Relaxed structures from a DFT study of a free-standing (010) film of 4 cation layers cut from polar orthorhombic (Pca21) ZrO2; polar axis c, in-plane lattice relaxed, with areas as cut, bare

They can include metastable forms, forms that only their symmetry keeps from distorting, and reference structures, such as a clean host or a free molecule. Many lattices were held, and may come from another functional. Learned potentials proposed many of the starting structures, and made any amorphous part.

A film (16 O and 8 Zr atoms), relaxed in r2SCAN+rVV10 with the lattice free:
24
Lattice="5.1841 -0.0003 0 -0.0003 5.2215 0 0 0 23.3" pbc="T T F"
O 4.683 0.87 7.019
O 2.09 1.737 7.02
Zr 1.13 0.347 8.035
Zr 3.722 2.26 8.035
O 5.052 3.821 8.844
O 2.46 4.007 8.844
O 2.523 1.28 9.467
O 5.115 1.327 9.467
Zr 1.201 2.852 10.292
Zr 3.793 4.977 10.292
O 3.139 3.264 11.239
O 0.547 4.564 11.239
O 3.139 0.654 12.062
O 0.547 1.953 12.061
Zr 1.201 0.241 13.008
Zr 3.793 2.366 13.008
O 2.523 3.891 13.833
O 5.115 3.937 13.833
O 5.052 1.21 14.457
O 2.46 1.397 14.456
Zr 1.129 2.957 15.266
Zr 3.721 4.871 15.266
O 4.682 3.48 16.281
O 2.089 4.349 16.28
